Relaxed structures: Be on InP(110)

The contact is strained to fit the semiconductor's face, in one or more orientations, and the learned potential PET-MAD chose the terminations. DFT then relaxed each cell, with the semiconductor's middle held.

A periodic cell with two interfaces (Be82In23P27), relaxed in r2SCAN:
132
Lattice="4.1745 5.9036 0 -4.1745 5.9036 0 2.8233 0.299 40.3971" pbc="T T T"
In 0 5.904 1.044
In 4.174 5.904 1.044
P -2.087 7.38 1.044
P 2.087 7.379 1.044
In 2.087 2.952 3.131
P 0 4.428 3.131
In 2.087 8.855 3.131
P 0 10.331 3.131
In 0 5.904 5.218
In 4.174 5.904 5.218
P -2.087 7.38 5.218
P 2.087 7.38 5.218
In 2.066 2.953 7.306
P -0.019 4.433 7.294
In 2.085 8.837 7.315
P -0.005 10.31 7.298
In -0.053 5.972 9.314
In 4.193 5.835 9.401
P 2.107 7.323 9.392
P -2.153 7.405 9.412
P -0.085 4.496 11.378
In 2.075 8.822 11.438
P -0.028 10.22 11.442
In 1.974 2.976 11.535
P 1.118 1.014 13.385
Be 4.209 5.096 13.409
In -0.626 5.868 13.418
P 2.183 8.358 14.014
P 2.368 3.751 14.124
Be 1.1 2.382 15.246
Be -3.054 5.994 15.345
Be 1.031 4.811 15.375
Be 0.992 7.258 15.367
Be 1.063 9.563 15.401
Be -0.901 3.635 15.606
Be 3.224 7.262 15.61
Be 3.38 4.869 15.676
Be -0.873 8.452 15.704
Be -0.782 6.029 15.86
Be 1.99 6.056 17.013
Be 2.024 10.74 17.02
Be 2.015 1.334 17.051
Be 2.044 3.673 17.127
Be 2.04 8.431 17.111
Be 0.103 2.495 17.297
Be 4.26 6.07 17.344
Be 0.158 4.803 17.393
Be 0.134 7.272 17.397
Be 0.1 9.593 17.371
Be -1.19 6.047 18.723
Be 2.985 2.521 18.765
Be -1.178 3.666 18.785
Be 2.989 4.851 18.769
Be 2.988 7.251 18.757
Be 1.071 1.339 19.055
Be 1.086 3.674 19.088
Be 1.089 6.026 19.075
Be 1.077 8.423 19.084
Be 1.076 10.77 19.053
Be 3.951 6.05 20.447
Be -0.227 7.22 20.443
Be -0.219 2.504 20.474
Be -0.219 4.857 20.462
Be -0.212 9.603 20.477
Be 2.046 2.504 20.774
Be 2.051 4.873 20.778
Be -2.131 6.039 20.76
Be 2.049 7.225 20.779
Be 2.044 9.588 20.782
Be 0.75 1.321 22.161
Be 0.755 3.688 22.19
Be 0.746 6.044 22.161
Be 0.739 8.412 22.151
Be 0.742 10.76 22.162
Be 3.022 3.684 22.5
Be -1.161 4.867 22.496
Be 3.012 6.027 22.474
Be -1.166 7.242 22.465
Be 3.009 8.403 22.476
Be -2.474 6.079 23.842
Be 1.714 2.516 23.889
Be 1.701 4.851 23.89
Be 1.721 7.205 23.859
Be 1.702 9.569 23.855
Be -0.212 3.659 24.225
Be 4.001 4.867 24.205
Be -0.199 6.072 24.17
Be 3.966 7.224 24.164
Be -0.192 8.412 24.187
Be -1.519 4.892 25.48
Be 2.65 6.044 25.577
Be -1.477 7.262 25.604
Be 2.672 8.323 25.606
Be 2.644 3.701 25.679
Be 0.742 2.492 25.892
Be 0.744 4.89 25.946
Be 4.927 6.074 25.865
Be 0.751 7.225 25.855
Be 0.76 9.597 25.934
Be 3.652 4.92 27.235
Be 3.511 9.608 27.179
Be -0.585 6.024 27.293
Be -0.489 8.413 27.286
Be 3.712 7.251 27.427
Be 1.707 1.2 27.497
Be 1.751 10.791 27.5
Be 1.748 6.104 27.63
Be 1.672 8.504 27.589
P 0.473 7.341 28.986
Be 3.409 5.877 29.294
Be -1.624 6.168 29.291
P 4.884 7.397 29.33
P 2.767 10.71 30.933
In 0.706 3.398 31.005
P 2.877 4.735 30.964
In 0.765 9.101 31.051
In -1.383 6.199 33.071
In 2.883 6.193 33.074
P 0.754 7.627 33.122
P 4.916 7.745 33.077
In 0.736 3.251 35.179
P 2.823 4.727 35.179
In 0.736 9.154 35.179
P 2.823 10.63 35.179
In -1.351 6.203 37.266
In 2.823 6.203 37.266
P 0.736 7.678 37.266
P 4.911 7.678 37.266
In 0.736 3.251 39.353
P 2.823 4.727 39.353
In 0.736 9.154 39.353
P 2.823 10.63 39.353

A periodic cell with two interfaces (Be153In42P42), relaxed in r2SCAN:
237
Lattice="0 5.9036 0 -12.5235 0 0 -0.445 -1.9039 45.6826" pbc="T T T"
In -12.523 0 1.044
In -8.349 0 1.044
In -4.175 0 1.044
P -10.436 1.476 1.044
P -6.262 1.476 1.044
P -2.087 1.476 1.044
In -10.436 2.952 3.131
In -6.262 2.952 3.131
In -2.087 2.952 3.131
P -12.523 4.428 3.131
P -8.349 4.428 3.131
P -4.174 4.428 3.131
In -12.523 0 5.218
In -8.349 0 5.218
In -4.174 0 5.218
P -10.436 1.476 5.218
P -6.262 1.476 5.218
P -2.087 1.476 5.218
In -10.447 2.943 7.324
In -6.276 2.935 7.329
In -2.102 2.95 7.323
P -12.534 4.421 7.292
P -8.357 4.42 7.306
P -4.195 4.42 7.3
In -12.552 0.015 9.361
In -8.365 0.002 9.382
In -4.197 0.005 9.372
P -10.447 1.466 9.419
P -2.12 1.468 9.415
P -6.287 1.487 9.45
P -12.58 4.29 11.319
P -4.176 4.382 11.422
In -10.458 2.939 11.525
In -6.3 3.017 11.532
P -8.401 4.452 11.486
In -2.136 2.851 11.587
In -12.499 -0.336 13.443
In -4.237 -0.094 13.477
In -8.414 0.053 13.528
P -2.012 1.279 13.647
P -10.672 1.477 13.617
P -6.262 1.57 13.651
Be -1.539 2.315 15.547
Be -5.966 2.97 15.507
Be -9.609 1.606 15.617
Be -11.825 1.983 15.575
Be -3.041 0.55 15.681
Be -5.251 0.884 15.679
Be -7.447 1.232 15.665
Be -3.772 2.681 15.748
Be -8.188 3.331 15.721
Be -10.354 3.716 15.688
Be -12.624 4.038 15.654
Be -2.326 4.36 15.726
Be -4.53 4.685 15.722
Be -6.739 4.99 15.747
Be -8.922 -0.55 15.835
Be -11.132 -0.197 15.767
Be -0.862 0.18 15.758
Be -0.523 1.464 17.438
Be -12.322 -0.633 17.531
Be -2.026 -0.286 17.493
Be -4.224 0.056 17.532
Be -6.436 0.391 17.477
Be -8.632 0.754 17.532
Be -10.842 1.117 17.483
Be -2.75 1.812 17.471
Be -4.964 2.141 17.476
Be -7.166 2.487 17.473
Be -9.382 2.852 17.498
Be -11.576 3.213 17.453
Be -1.285 3.558 17.488
Be -3.496 3.896 17.529
Be -5.694 4.222 17.53
Be -7.901 4.561 17.545
Be -10.118 4.924 17.558
Be -8.926 -0.497 19.318
Be -11.135 -0.144 19.295
Be -0.822 0.207 19.271
Be -3.035 0.553 19.28
Be -5.244 0.895 19.273
Be -7.451 1.24 19.288
Be -9.659 1.594 19.278
Be -11.875 1.944 19.251
Be -1.56 2.295 19.259
Be -3.776 2.634 19.292
Be -5.98 2.979 19.27
Be -8.193 3.327 19.302
Be -10.399 3.674 19.292
Be -12.615 4.028 19.284
Be -2.299 4.375 19.299
Be -4.512 4.715 19.305
Be -6.715 5.066 19.306
Be -12.328 -0.637 21.073
Be -2.013 -0.284 21.061
Be -4.219 0.057 21.071
Be -6.432 0.403 21.066
Be -8.641 0.755 21.077
Be -10.853 1.099 21.066
Be -0.54 1.449 21.053
Be -2.751 1.8 21.061
Be -4.957 2.143 21.07
Be -7.172 2.49 21.072
Be -9.381 2.841 21.072
Be -11.589 3.187 21.058
Be -1.281 3.536 21.067
Be -3.487 3.881 21.078
Be -5.698 4.224 21.086
Be -7.91 4.576 21.085
Be -10.115 4.919 21.083
Be -11.136 -0.15 22.849
Be -0.82 0.201 22.837
Be -3.033 0.548 22.843
Be -5.242 0.893 22.844
Be -11.872 1.936 22.847
Be -1.56 2.285 22.842
Be -2.297 4.372 22.849
Be -6.715 -0.84 22.858
Be -8.928 -0.491 22.858
Be -7.451 1.242 22.862
Be -9.663 1.591 22.85
Be -3.771 2.631 22.854
Be -5.978 2.976 22.856
Be -8.19 3.329 22.859
Be -10.402 3.673 22.851
Be -12.609 4.02 22.853
Be -4.507 4.713 22.857
Be -10.117 -0.983 24.628
Be -12.329 -0.64 24.625
Be -2.016 -0.288 24.617
Be -4.222 0.055 24.617
Be -6.435 0.405 24.626
Be -8.643 0.754 24.636
Be -10.852 1.098 24.625
Be -0.542 1.444 24.629
Be -2.75 1.796 24.624
Be -4.96 2.141 24.635
Be -7.171 2.49 24.65
Be -9.382 2.842 24.638
Be -11.588 3.183 24.627
Be -1.28 3.532 24.634
Be -3.487 3.88 24.631
Be -5.698 4.226 24.647
Be -7.911 4.579 24.641
Be -6.722 -0.835 26.42
Be -8.932 -0.488 26.403
Be -11.144 -0.148 26.398
Be -0.825 0.2 26.391
Be -3.033 0.542 26.383
Be -5.243 0.896 26.403
Be -7.455 1.246 26.426
Be -9.666 1.592 26.418
Be -11.877 1.934 26.425
Be -1.562 2.28 26.415
Be -3.768 2.631 26.423
Be -5.983 2.983 26.449
Be -8.191 3.335 26.44
Be -10.409 3.674 26.411
Be -12.614 4.019 26.432
Be -2.302 4.367 26.399
Be -4.508 4.713 26.414
Be -4.228 0.059 28.139
Be -10.129 -0.966 28.171
Be -12.328 -0.644 28.177
Be -2.012 -0.304 28.155
Be -6.43 0.407 28.166
Be -8.661 0.754 28.196
Be -10.859 1.096 28.163
Be -0.548 1.428 28.218
Be -2.745 1.793 28.164
Be -4.952 2.156 28.216
Be -9.384 2.853 28.225
Be -11.599 3.179 28.218
Be -1.278 3.526 28.228
Be -3.491 3.889 28.201
Be -5.686 4.252 28.248
Be -7.919 4.6 28.215
Be -7.155 2.505 28.259
Be -3.033 0.488 29.867
Be -5.243 0.839 29.93
Be -7.496 1.215 29.924
Be -4.464 -1.15 30.018
Be -6.734 -0.822 30.044
Be -8.96 -0.495 29.971
Be -11.164 -0.175 29.98
Be -0.851 0.127 29.951
Be -9.674 1.588 30.011
Be -11.889 1.923 30.008
Be -1.559 2.268 30.034
Be -10.408 3.722 29.951
Be -2.3 4.369 29.972
Be -3.723 2.641 30.078
Be -5.939 3.021 30.119
Be -8.174 3.354 30.14
Be -12.6 4.01 30.188
P -0.385 2.635 32.04
P -8.676 2.36 32.052
P -4.811 2.547 32.077
In -10.887 0.97 32.219
In -2.55 1.134 32.168
In -6.645 0.739 32.25
In -8.811 3.917 34.112
P -2.548 -0.385 34.198
In -4.605 4.007 34.165
In -0.448 4.081 34.156
P -10.849 -0.458 34.271
P -6.728 -0.549 34.368
P -0.445 2.546 36.235
In -10.88 1.067 36.319
In -6.709 1.074 36.326
In -2.522 1.061 36.306
P -8.801 2.525 36.275
P -4.603 2.524 36.266
P -10.888 -0.432 38.385
P -6.701 -0.431 38.391
P -2.526 -0.432 38.378
In -8.793 4.004 38.365
In -4.615 3.996 38.363
In -0.445 3.989 38.358
In -10.881 1.048 40.464
In -6.707 1.048 40.464
In -2.532 1.048 40.464
P -8.794 2.524 40.464
P -4.619 2.524 40.464
P -0.445 2.524 40.464
P -10.881 -0.428 42.552
P -6.707 -0.428 42.552
P -2.532 -0.428 42.552
In -8.794 4 42.552
In -4.619 4 42.552
In -0.445 4 42.552
In -10.881 1.048 44.639
In -6.707 1.048 44.639
In -2.532 1.048 44.639
P -8.794 2.524 44.639
P -4.619 2.524 44.639
P -0.445 2.524 44.639

A periodic cell with two interfaces (Be88In28P28), relaxed in r2SCAN:
144
Lattice="0 5.9036 0 -8.349 0 0 -0.4683 2.0017 43.8369" pbc="T T T"
P -6.262 1.476 1.044
P -2.087 1.476 1.044
In -8.349 5.904 1.044
In -4.175 5.904 1.044
In -6.262 2.952 3.131
In -2.087 2.952 3.131
P -8.349 4.428 3.131
P -4.175 4.428 3.131
P -6.262 1.476 5.218
P -2.087 1.476 5.218
In -8.349 5.904 5.218
In -4.174 5.904 5.218
In -2.087 2.948 7.321
In -6.254 2.95 7.316
P -8.345 4.42 7.299
P -4.171 4.43 7.306
P -6.258 1.501 9.43
P -2.076 1.469 9.425
In -8.329 5.923 9.359
In -4.18 5.925 9.38
P -8.334 4.426 11.43
P -4.157 4.368 11.403
In -2.054 2.975 11.498
In -6.263 2.926 11.587
In -4.08 5.731 13.503
In -8.4 5.822 13.509
P -6.198 1.324 13.59
P -2.136 1.632 13.705
Be -1.86 3.146 15.545
Be -5.706 2.113 15.584
Be -1.082 0.969 15.671
Be -3.403 1.542 15.652
Be -7.949 2.65 15.746
Be -4.207 3.731 15.666
Be -0.344 4.716 15.723
Be -2.634 5.244 15.739
Be -7.2 6.376 15.711
Be -6.428 4.239 15.758
Be -4.921 5.811 15.838
Be -8.208 1.327 17.476
Be -2.124 1.847 17.466
Be -4.414 2.372 17.451
Be -6.69 2.933 17.478
Be -0.64 3.466 17.49
Be -2.901 3.975 17.466
Be -5.149 4.527 17.528
Be -7.449 5.064 17.521
Be -1.372 5.599 17.499
Be -3.622 6.124 17.513
Be -5.939 6.681 17.5
Be -5.686 2.069 19.25
Be -1.886 3.134 19.246
Be -1.125 0.987 19.254
Be -3.405 1.527 19.252
Be -7.959 2.607 19.265
Be -4.161 3.679 19.262
Be -6.435 4.21 19.276
Be -0.368 4.744 19.282
Be -2.639 5.276 19.276
Be -4.915 5.816 19.277
Be -7.208 6.363 19.267
Be -8.204 1.307 21.039
Be -2.126 1.841 21.033
Be -4.405 2.38 21.032
Be -6.684 2.919 21.038
Be -0.615 3.457 21.037
Be -2.889 3.991 21.031
Be -5.166 4.534 21.049
Be -1.365 5.602 21.047
Be -3.648 6.134 21.045
Be -5.923 6.673 21.043
Be -7.444 5.061 21.052
Be -3.401 1.518 22.814
Be -5.681 2.058 22.825
Be -7.955 2.596 22.81
Be -1.887 3.127 22.799
Be -4.159 3.668 22.801
Be -6.436 4.198 22.809
Be -0.365 4.737 22.819
Be -2.643 5.274 22.816
Be -4.919 5.813 22.822
Be -7.197 6.346 22.823
Be -1.124 6.889 22.819
Be -8.2 1.296 24.605
Be -2.138 1.833 24.584
Be -4.404 2.37 24.594
Be -6.68 2.911 24.588
Be -0.613 3.441 24.572
Be -2.883 3.978 24.565
Be -5.161 4.52 24.577
Be -7.437 5.048 24.592
Be -1.364 5.59 24.595
Be -3.652 6.127 24.599
Be -5.924 6.67 24.615
Be -1.888 3.113 26.32
Be -4.144 3.657 26.315
Be -6.418 4.177 26.322
Be -2.644 5.271 26.34
Be -3.422 1.514 26.387
Be -5.659 2.072 26.426
Be -7.953 2.599 26.36
Be -0.383 4.718 26.357
Be -4.924 5.805 26.391
Be -7.19 6.343 26.401
Be -1.12 6.879 26.385
Be -7.47 5.021 28.037
Be -2.136 1.856 28.097
Be -0.638 3.423 28.108
Be -2.864 3.904 28.074
Be -5.155 4.437 28.086
Be -4.37 2.38 28.248
Be -6.731 2.943 28.199
Be -1.359 5.577 28.177
Be -3.637 6.12 28.205
Be -5.919 6.688 28.233
Be -8.207 1.312 28.289
P -0.335 6.232 30.231
P -4.739 6.403 30.175
In -2.569 4.838 30.326
In -6.641 4.621 30.372
In -4.616 1.945 32.307
In -0.486 1.911 32.26
P -2.55 3.418 32.39
P -6.728 3.321 32.49
P -4.626 6.382 34.412
P -0.477 6.399 34.414
In -6.732 4.942 34.465
In -2.544 4.915 34.472
In -4.644 1.976 36.506
In -0.463 1.98 36.511
P -2.554 3.446 36.548
P -6.727 3.459 36.543
In -6.73 4.954 38.619
In -2.556 4.954 38.619
P -4.643 6.429 38.619
P -0.468 6.429 38.619
In -4.643 2.002 40.706
In -0.468 2.002 40.706
P -6.73 3.478 40.706
P -2.556 3.478 40.706
In -6.73 4.954 42.793
In -2.556 4.954 42.793
P -4.643 6.429 42.793
P -0.468 6.429 42.793

A periodic cell with two interfaces (Be168In56P56), relaxed in r2SCAN:
280
Lattice="8.349 5.9036 0 -8.349 5.9036 0 5.6221 -1.775 43.7752" pbc="T T T"
P 2.087 1.476 1.044
In -4.174 5.904 1.044
In 0 5.904 1.044
In 4.174 5.904 1.044
In 8.349 5.904 1.044
P -2.087 7.379 1.044
P 2.087 7.379 1.044
P 6.262 7.379 1.044
In -2.087 2.952 3.131
In 2.087 2.952 3.131
P -4.175 4.428 3.131
P 0 4.428 3.131
P 4.174 4.428 3.131
In -2.087 8.855 3.131
In 2.087 8.855 3.131
P 0 10.331 3.131
P 2.087 1.476 5.218
In -4.174 5.904 5.218
In 0 5.904 5.218
In 4.174 5.904 5.218
In 8.349 5.904 5.218
P -2.087 7.38 5.218
P 2.087 7.38 5.218
P 6.262 7.38 5.218
In -2.1 2.936 7.325
In 2.079 2.932 7.331
P -4.186 4.419 7.303
P -0.011 4.404 7.284
P 4.169 4.404 7.284
In -2.092 8.839 7.326
In 2.079 8.84 7.331
P -0.005 10.322 7.303
In -4.201 5.893 9.393
In -0.037 5.892 9.352
In 4.181 5.892 9.352
In 8.347 5.892 9.393
P 2.072 7.32 9.399
P -2.11 7.367 9.424
P 6.254 7.365 9.421
P 2.072 1.482 9.452
P -4.266 4.321 11.415
P -0.079 4.382 11.401
P 4.212 4.384 11.403
P 0.044 10.23 11.421
In 2.068 3.024 11.52
In -2.149 2.899 11.559
In 2.061 8.69 11.566
In -2.067 8.803 11.566
In -4.401 5.731 13.484
In -0.186 5.716 13.507
In 4.302 5.723 13.508
In 8.516 5.752 13.482
P -2.332 7.288 13.625
P 6.438 7.296 13.621
P 2.063 1.756 13.746
P 2.054 7.162 13.693
Be -1.53 2.451 15.548
Be 5.656 2.453 15.543
Be 2.058 8.395 15.54
Be 0.862 2.457 15.593
Be 3.249 2.461 15.602
Be 2.053 0.381 15.699
Be -5.022 4.41 15.668
Be -2.696 4.394 15.725
Be -0.305 4.402 15.692
Be 2.061 4.412 15.73
Be 4.421 4.403 15.69
Be 6.812 4.391 15.721
Be 9.132 4.414 15.67
Be -1.511 6.363 15.69
Be 0.912 6.39 15.707
Be 3.204 6.389 15.708
Be 5.621 6.363 15.696
Be -3.828 6.311 15.829
Be 7.955 6.312 15.833
Be -0.316 8.421 15.775
Be 4.428 8.418 15.769
Be -0.319 1.814 17.426
Be 2.059 1.812 17.443
Be 4.436 1.818 17.423
Be -1.521 7.739 17.443
Be 0.88 7.747 17.449
Be 5.634 7.735 17.444
Be 2.059 9.722 17.448
Be -3.901 3.835 17.493
Be -1.486 3.79 17.468
Be 0.877 3.787 17.458
Be 3.242 3.789 17.462
Be 5.602 3.792 17.468
Be 8.01 3.834 17.497
Be -2.659 5.739 17.485
Be -0.304 5.748 17.49
Be 2.057 5.749 17.468
Be 4.419 5.749 17.493
Be 6.771 5.74 17.478
Be -5.109 5.752 17.493
Be 9.225 5.751 17.5
Be 3.233 7.744 17.451
Be 2.056 0.466 19.238
Be -1.513 2.43 19.219
Be 0.86 2.428 19.218
Be 3.253 2.431 19.223
Be 5.629 2.435 19.215
Be 2.058 4.405 19.242
Be -3.891 6.362 19.234
Be -1.511 6.371 19.232
Be 0.877 6.378 19.235
Be 3.236 6.376 19.233
Be 5.623 6.372 19.235
Be 8.008 6.362 19.234
Be -0.325 8.347 19.24
Be 4.438 8.344 19.237
Be 2.056 8.352 19.223
Be -2.701 4.401 19.25
Be -0.316 4.408 19.26
Be 4.425 4.409 19.259
Be 6.817 4.402 19.25
Be 9.203 4.407 19.253
Be 3.258 10.312 19.255
Be 3.259 -0.154 21.01
Be -0.327 1.813 21.009
Be 2.06 1.816 21.02
Be 4.444 1.813 21.008
Be -1.512 3.783 21.023
Be 0.865 3.781 21.021
Be 3.251 3.784 21.02
Be 5.627 3.788 21.019
Be 8.016 3.79 21.028
Be -2.708 5.749 21.016
Be -0.325 5.749 21.014
Be 2.054 5.753 21.01
Be 4.434 5.753 21.017
Be 6.825 5.752 21.009
Be 9.209 5.752 21.016
Be -1.518 7.724 21.016
Be 0.86 7.726 21.016
Be 3.249 7.724 21.016
Be 5.633 7.725 21.018
Be 2.057 9.693 21.018
Be 4.444 9.691 21.03
Be 2.065 0.458 22.782
Be 4.442 0.456 22.78
Be -1.52 2.425 22.797
Be 0.869 2.425 22.792
Be 3.254 2.432 22.796
Be 5.633 2.431 22.788
Be -2.712 4.395 22.802
Be -0.33 4.397 22.811
Be 2.057 4.4 22.792
Be 4.435 4.404 22.804
Be 6.83 4.403 22.797
Be 9.21 4.4 22.8
Be -1.519 6.362 22.78
Be 0.856 6.365 22.783
Be 3.245 6.364 22.779
Be 5.631 6.363 22.779
Be 8.022 6.36 22.778
Be -0.333 8.339 22.797
Be 2.049 8.332 22.793
Be 4.44 8.332 22.798
Be 3.254 10.3 22.807
Be 3.263 -0.169 24.555
Be -0.324 1.813 24.565
Be 2.081 1.807 24.578
Be 4.439 1.808 24.569
Be 6.835 1.81 24.572
Be -1.525 3.776 24.592
Be 0.869 3.781 24.585
Be 3.248 3.789 24.574
Be 5.634 3.789 24.576
Be 8.019 3.79 24.576
Be -2.712 5.744 24.56
Be -0.339 5.734 24.557
Be 2.044 5.751 24.552
Be 4.434 5.754 24.558
Be 6.831 5.755 24.553
Be 9.225 5.751 24.557
Be 0.838 7.713 24.575
Be 3.248 7.718 24.567
Be 5.632 7.715 24.574
Be 2.054 9.685 24.583
Be 4.448 9.682 24.596
Be 2.09 0.458 26.32
Be 4.437 0.457 26.313
Be 0.91 2.423 26.328
Be 5.634 2.448 26.329
Be 8 2.455 26.346
Be 2.044 4.391 26.342
Be 6.812 4.407 26.349
Be 3.233 6.342 26.297
Be 8.035 6.34 26.294
Be -1.514 6.361 26.313
Be 0.831 6.363 26.322
Be 5.63 6.38 26.318
Be 2.012 8.327 26.328
Be 4.459 8.329 26.349
Be -1.539 2.422 26.354
Be 3.273 2.454 26.351
Be -2.712 4.381 26.379
Be -0.325 4.361 26.395
Be 4.456 4.407 26.355
Be 9.227 4.387 26.352
Be 3.245 10.265 26.392
Be -0.281 1.798 27.954
Be -2.71 5.739 28.036
Be 2.036 5.735 28.049
Be 3.211 7.705 27.959
Be 3.274 -0.167 28.105
Be 2.116 1.814 28.127
Be 4.458 1.817 28.079
Be 6.819 1.82 28.082
Be 3.255 3.86 28.079
Be 8.009 3.855 28.076
Be -0.353 5.737 28.104
Be 9.229 5.74 28.056
Be 4.399 5.773 28.104
Be 6.867 5.772 28.095
Be 0.8 7.719 28.128
Be 5.624 7.674 28.136
Be -1.568 3.792 28.241
Be 5.636 3.855 28.24
Be 4.493 9.693 28.242
Be 0.918 3.807 28.258
Be 10.357 3.81 28.259
P 1.22 2.633 30.125
P 5.632 2.588 30.07
P 1.719 8.528 30.119
P 5.655 8.87 30.13
In 3.421 1.072 30.269
In -0.493 6.973 30.267
In 3.778 6.959 30.302
In 7.521 6.952 30.301
In 5.633 4.025 32.231
In 1.479 4.121 32.207
In 9.799 4.113 32.205
In -2.708 4.27 32.3
P 3.495 -0.272 32.373
P 3.598 5.537 32.358
P 7.677 5.527 32.355
P -0.568 5.638 32.377
P 1.438 2.675 34.347
P 9.827 2.675 34.349
P 5.634 8.587 34.331
In 3.516 1.209 34.436
In 7.748 1.212 34.439
P 5.631 2.628 34.379
In 3.557 7.092 34.389
In 7.709 7.089 34.385
P 3.539 -0.306 36.486
In -2.721 4.121 36.455
In 1.452 4.126 36.457
In 5.627 4.128 36.455
In 9.802 4.128 36.458
P -0.633 5.598 36.487
P 3.542 5.607 36.471
P 7.713 5.607 36.47
In 3.535 1.177 38.557
In 7.709 1.177 38.557
P 1.448 2.653 38.557
P 5.622 2.653 38.557
P 9.797 2.653 38.557
In 3.535 7.08 38.557
In 7.709 7.08 38.557
P 5.622 8.556 38.557
P 3.535 -0.299 40.644
In -2.727 4.129 40.644
In 1.448 4.129 40.644
In 5.622 4.129 40.644
In 9.797 4.129 40.644
P -0.64 5.604 40.644
P 3.535 5.604 40.644
P 7.709 5.604 40.644
In 3.535 1.177 42.732
In 7.709 1.177 42.732
P 1.448 2.653 42.732
P 5.622 2.653 42.732
P 9.797 2.653 42.732
In 3.535 7.08 42.732
In 7.709 7.08 42.732
P 5.622 8.556 42.732
